Relaxed structures: Pmmn RuB2(110) on Cmcm InPO4(001)

4 cells of RuB2(110) on 4 of InPO4(001), with [1-1-2] along [1-10]; the film is strained by −1.6% and −2.3% in the plane and +1.5% along its normal. The learned potential PET-MAD placed the film on the substrate, for up to three pairs of terminations. DFT then relaxed up to 6 Å on each side of the interface, with the rest of the substrate held and the rest of the film rigid, and the same atoms of each slab alone.

The interface (80 B, 24 In, 96 O, 24 P and 40 Ru atoms), relaxed in r2SCAN+rVV10:
264
Lattice="-9.5663 0 0 3.6287 -8.8514 0 0 0 46.08" pbc="T T F"
O -2.932 -7.827 6.884
O 1.851 -7.827 6.884
O -4.778 -2.372 6.917
O 0.005 -2.372 6.917
In -5.1 -0.356 7.126
In -0.316 -0.356 7.126
P -3.568 -7.335 8.248
P 1.215 -7.335 8.248
O -3.827 -5.853 8.246
O 0.957 -5.853 8.246
O -6.585 -3.676 8.216
O -1.802 -3.676 8.216
O -4.923 -8.157 8.329
O -0.14 -8.157 8.329
P -5.383 -2.787 8.347
P -0.599 -2.787 8.347
O -5.806 -1.337 8.844
O -1.023 -1.337 8.844
O -4.374 -3.249 9.36
O 0.409 -3.249 9.36
O -2.731 -7.68 9.462
O 2.052 -7.68 9.462
In -2.943 -4.612 9.81
In 1.841 -4.612 9.81
In -4.835 -0.016 10.243
In -0.052 -0.016 10.243
O -6.031 -5.554 10.48
O -1.248 -5.554 10.48
O -7.878 -1.063 10.546
O -3.095 -1.063 10.546
O -3.928 -5.44 11.744
O 0.856 -5.44 11.744
O -7.217 -3.164 11.738
O -2.434 -3.164 11.738
O -5.373 -7.547 11.808
O -0.59 -7.547 11.808
P -5.391 -5.971 11.791
P -0.608 -5.971 11.791
P -7.238 -1.615 11.802
P -2.455 -1.615 11.802
O -5.757 -1.068 11.85
O -0.974 -1.068 11.85
O -6.057 -5.563 13.09
O -1.273 -5.563 13.09
O -7.871 -1.137 13.09
O -3.088 -1.137 13.09
In -2.969 -4.426 13.495
In 1.814 -4.426 13.495
In -4.783 0 13.495
In 0 0 13.495
O -2.85 -7.714 13.9
O 1.933 -7.714 13.9
O -4.664 -3.288 13.9
O 0.119 -3.288 13.9
O -4.967 -7.826 15.191
O -0.184 -7.826 15.191
P -3.503 -7.276 15.191
P 1.28 -7.276 15.191
O -3.549 -5.712 15.191
O 1.234 -5.712 15.191
O -6.781 -3.401 15.191
O -1.998 -3.401 15.191
P -5.318 -2.85 15.191
P -0.534 -2.85 15.191
O -5.363 -1.287 15.191
O -0.58 -1.287 15.191
O -2.85 -7.714 16.481
O 1.933 -7.714 16.481
O -4.664 -3.288 16.481
O 0.119 -3.288 16.481
In -2.969 -4.426 16.887
In 1.814 -4.426 16.887
In -4.783 0 16.887
In 0 0 16.887
O -6.057 -5.563 17.292
O -1.273 -5.563 17.292
O -7.871 -1.137 17.292
O -3.088 -1.137 17.292
O -5.357 -7.565 18.583
O -0.574 -7.565 18.583
P -5.403 -6.001 18.583
P -0.62 -6.001 18.583
O -3.939 -5.451 18.583
O 0.844 -5.451 18.583
O -7.172 -3.139 18.583
O -2.389 -3.139 18.583
P -7.218 -1.576 18.583
P -2.434 -1.576 18.583
O -5.754 -1.025 18.583
O -0.971 -1.025 18.583
O -6.057 -5.563 19.873
O -1.273 -5.563 19.873
O -7.871 -1.137 19.873
O -3.088 -1.137 19.873
In -2.969 -4.426 20.278
In 1.814 -4.426 20.278
In -4.783 0 20.278
In 0 0 20.278
O -2.85 -7.714 20.684
O 1.933 -7.714 20.684
O -4.664 -3.288 20.684
O 0.119 -3.288 20.684
O -6.802 -3.344 21.926
O -4.965 -7.835 22.011
O -0.189 -7.819 21.977
P -3.502 -7.29 21.986
P 1.28 -7.29 21.975
O -3.531 -5.709 21.987
O 1.241 -5.715 21.965
O -2.002 -3.375 21.967
P -5.32 -2.822 21.959
P -0.519 -2.832 21.983
O -5.34 -1.268 21.987
O -0.533 -1.277 22.026
O -2.828 -7.713 23.272
O 1.935 -7.722 23.263
O 0.107 -3.353 23.265
O -4.723 -3.32 23.26
In -7.686 -4.407 23.563
In -2.98 -4.369 23.614
In -1.133 -8.823 23.734
In -5.957 -8.787 23.845
O -3.143 -1.189 24.134
O -6.133 -5.621 24.185
O -7.966 -1.139 24.254
O -1.468 -5.556 24.419
O -0.199 -7.588 25.184
O -6.95 -3.148 25.191
O 0.862 -5.295 25.27
O -2.273 -3.109 25.301
O -5.129 -7.545 25.396
P -5.364 -6.063 25.401
P -0.438 -6.127 25.35
O -4.026 -5.255 25.391
P -7.057 -1.578 25.357
P -2.4 -1.529 25.397
O -5.711 -0.929 25.366
O -1.029 -0.912 25.468
O -6.162 -5.632 26.712
O -3.222 -1.22 26.698
O -1.011 -5.86 26.824
In -2.721 -4.428 26.834
In -7.849 -4.056 26.831
O -7.718 -1.49 26.801
B -3.282 -1.111 28.118
B -6.251 -5.575 28.217
B -7.303 -1.602 28.204
B -0.706 -6.086 28.29
B 2.628 -8.328 28.622
B -3.064 -7.708 28.624
B -4.016 -3.879 28.705
B -0.103 -3.279 28.661
Ru 0.576 -7.915 29.02
Ru -6.047 -3.452 29.043
Ru -5.525 -0.607 29.018
Ru -5.172 -7.292 29.074
Ru -2.806 -5.696 29.14
Ru 1.085 -5.043 29.079
Ru -2.178 -2.871 29.069
Ru 0.186 -1.248 29.079
B -1.497 -7.39 29.3
B 2.35 -6.754 29.289
B -4.254 -2.294 29.302
B -1.923 -0.795 29.347
B -4.913 -5.202 29.399
B -8.096 -2.915 29.409
B -7.558 -0.198 29.368
B -0.955 -4.649 29.455
B 1.044 -8.709 30.9
B -6.132 -7.093 30.925
B -5.551 -4.284 30.937
B -3.179 -2.656 30.927
B 0.735 -2.057 30.94
B -6.448 -0.468 30.905
B -2.222 -6.52 30.966
B 0.136 -4.885 30.971
Ru -4.854 -8.85 31.478
Ru -1.044 -8.207 31.48
Ru 1.414 -6.63 31.456
Ru -4.358 -5.992 31.485
Ru -1.89 -4.431 31.485
Ru -7.635 -3.76 31.466
Ru -5.187 -2.205 31.482
Ru -1.383 -1.559 31.465
B 2.579 -8.349 31.928
B -3.082 -7.77 31.937
B -6.387 -5.546 31.945
B -4.014 -3.925 31.933
B -0.107 -3.324 31.942
B -7.296 -1.704 31.943
B -3.407 -1.113 31.936
B -0.708 -6.15 31.951
B -1.998 -8.071 33.42
B 1.884 -7.47 33.42
B -5.297 -5.858 33.42
B -1.415 -5.257 33.42
B 0.971 -3.645 33.42
B -4.714 -3.045 33.42
B -2.328 -1.432 33.42
B -8.013 -0.832 33.42
Ru -4.024 -7.632 33.918
Ru -0.234 -6.969 33.915
Ru -7.323 -5.419 33.918
Ru -3.533 -4.756 33.915
Ru -1.056 -3.206 33.918
Ru -6.832 -2.543 33.915
Ru -4.354 -0.993 33.918
Ru -0.564 -0.331 33.915
B 1.037 -8.739 34.412
B -6.144 -7.131 34.41
B -2.261 -6.526 34.412
B 0.124 -4.918 34.41
B -5.56 -4.313 34.412
B -3.175 -2.705 34.41
B 0.708 -2.1 34.412
B -6.474 -0.493 34.41
B -3.554 -8.464 35.885
B -1.177 -6.85 35.884
B -6.853 -6.251 35.885
B -4.476 -4.637 35.884
B -0.586 -4.038 35.885
B -7.775 -2.424 35.884
B -3.884 -1.825 35.885
B -1.507 -0.211 35.884
Ru 0.094 -8.624 36.346
Ru -5.675 -7.961 36.342
Ru -3.205 -6.411 36.346
Ru 0.592 -5.748 36.342
Ru -6.504 -4.198 36.346
Ru -2.707 -3.535 36.342
Ru -0.236 -1.986 36.346
Ru -6.005 -1.322 36.342
B -2.019 -8.114 36.881
B 1.866 -7.51 36.88
B -5.318 -5.901 36.881
B -1.433 -5.297 36.88
B 0.949 -3.688 36.881
B -4.732 -3.084 36.88
B -2.349 -1.476 36.881
B -8.031 -0.871 36.88
B 2.993 -7.802 38.465
B -2.715 -7.183 38.469
B -0.306 -5.589 38.465
B -6.014 -4.97 38.469
B -3.605 -3.376 38.465
B 0.253 -2.757 38.469
B -6.904 -1.164 38.465
B -3.045 -0.544 38.469
Ru 0.955 -7.338 38.788
Ru -4.812 -6.678 38.787
Ru -2.344 -5.125 38.788
Ru 1.455 -4.465 38.787
Ru -5.643 -2.912 38.788
Ru -1.843 -2.252 38.787
Ru -8.942 -0.7 38.788
Ru -5.142 -0.039 38.787
B -3.595 -8.487 39.223
B -1.179 -6.898 39.228
B -6.894 -6.274 39.223
B -4.478 -4.685 39.228
B -0.626 -4.061 39.223
B -7.776 -2.472 39.228
B -3.925 -1.848 39.223
B -1.509 -0.259 39.228

The strained slab of Pmmn RuB2(110) alone (80 B and 40 Ru atoms), relaxed in r2SCAN+rVV10:
120
Lattice="-9.5663 0 0 3.6287 -8.8514 0 0 0 24" pbc="T T F"
B 2.647 -8.309 6.658
B -3.057 -7.691 6.658
B -0.651 -6.096 6.658
B -6.355 -5.478 6.658
B -3.95 -3.883 6.658
B -0.088 -3.265 6.658
B -7.249 -1.67 6.658
B -3.387 -1.052 6.658
Ru 0.572 -7.894 7.125
Ru -5.184 -7.241 7.126
Ru -2.727 -5.681 7.125
Ru 1.083 -5.028 7.126
Ru -6.026 -3.468 7.125
Ru -2.215 -2.816 7.126
Ru 0.242 -1.255 7.125
Ru -5.514 -0.603 7.126
B -1.522 -7.399 7.447
B 2.335 -6.779 7.448
B -4.821 -5.186 7.447
B -0.964 -4.566 7.448
B -8.12 -2.974 7.447
B -4.262 -2.353 7.448
B -1.852 -0.761 7.447
B -7.561 -0.14 7.448
B 1.07 -8.695 9.016
B -6.115 -7.084 9.017
B -2.229 -6.482 9.016
B 0.153 -4.872 9.017
B -5.528 -4.269 9.017
B -3.146 -2.659 9.017
B 0.74 -2.057 9.016
B -6.445 -0.446 9.017
Ru -4.845 -8.839 9.557
Ru -1.036 -8.186 9.555
Ru 1.423 -6.626 9.557
Ru -4.335 -5.973 9.555
Ru -1.876 -4.413 9.557
Ru -7.633 -3.76 9.555
Ru -5.175 -2.201 9.557
Ru -1.366 -1.547 9.555
B 2.601 -8.341 10.022
B -3.068 -7.746 10.022
B -0.698 -6.128 10.022
B -6.367 -5.533 10.022
B -3.997 -3.915 10.022
B -0.1 -3.32 10.022
B -7.295 -1.702 10.022
B -3.398 -1.107 10.022
B -1.986 -8.06 11.503
B 1.895 -7.46 11.504
B -5.285 -5.848 11.503
B -1.403 -5.247 11.504
B 0.982 -3.635 11.503
B -4.702 -3.034 11.504
B -2.316 -1.422 11.503
B -8.001 -0.821 11.504
Ru -4.013 -7.621 12.002
Ru -0.222 -6.959 11.999
Ru -7.311 -5.409 12.002
Ru -3.521 -4.746 11.999
Ru -1.044 -3.196 12.002
Ru -6.82 -2.533 11.999
Ru -4.343 -0.983 12.002
Ru -0.553 -0.32 11.999
B 1.049 -8.728 12.496
B -6.132 -7.121 12.494
B -2.249 -6.515 12.496
B 0.135 -4.908 12.494
B -5.548 -4.303 12.496
B -3.163 -2.695 12.494
B 0.719 -2.09 12.496
B -6.462 -0.482 12.494
B -3.542 -8.454 13.968
B -1.165 -6.84 13.967
B -6.841 -6.241 13.968
B -4.464 -4.627 13.967
B -0.574 -4.028 13.968
B -7.763 -2.414 13.967
B -3.872 -1.815 13.968
B -1.495 -0.201 13.967
Ru 0.106 -8.614 14.43
Ru -5.664 -7.951 14.426
Ru -3.193 -6.401 14.43
Ru 0.604 -5.738 14.426
Ru -6.492 -4.188 14.43
Ru -2.695 -3.525 14.426
Ru -0.224 -1.975 14.43
Ru -5.994 -1.312 14.426
B -2.008 -8.104 14.964
B 1.877 -7.499 14.964
B -5.306 -5.891 14.964
B -1.421 -5.287 14.964
B 0.961 -3.678 14.964
B -4.72 -3.074 14.964
B -2.338 -1.465 14.964
B -8.019 -0.861 14.964
B 3.004 -7.792 16.549
B -0.294 -5.579 16.549
B -3.593 -3.366 16.549
B -6.892 -1.153 16.549
B -2.704 -7.172 16.553
B -6.002 -4.96 16.553
B 0.265 -2.747 16.553
B -3.034 -0.534 16.553
Ru 0.966 -7.328 16.872
Ru -4.8 -6.668 16.87
Ru -2.332 -5.115 16.872
Ru 1.467 -4.455 16.87
Ru -5.631 -2.902 16.872
Ru -1.831 -2.242 16.87
Ru -8.93 -0.689 16.872
Ru -5.13 -0.029 16.87
B -3.583 -8.476 17.307
B -1.167 -6.887 17.312
B -6.882 -6.264 17.307
B -4.466 -4.674 17.312
B -0.614 -4.051 17.307
B -7.765 -2.462 17.312
B -3.913 -1.838 17.307
B -1.497 -0.249 17.312
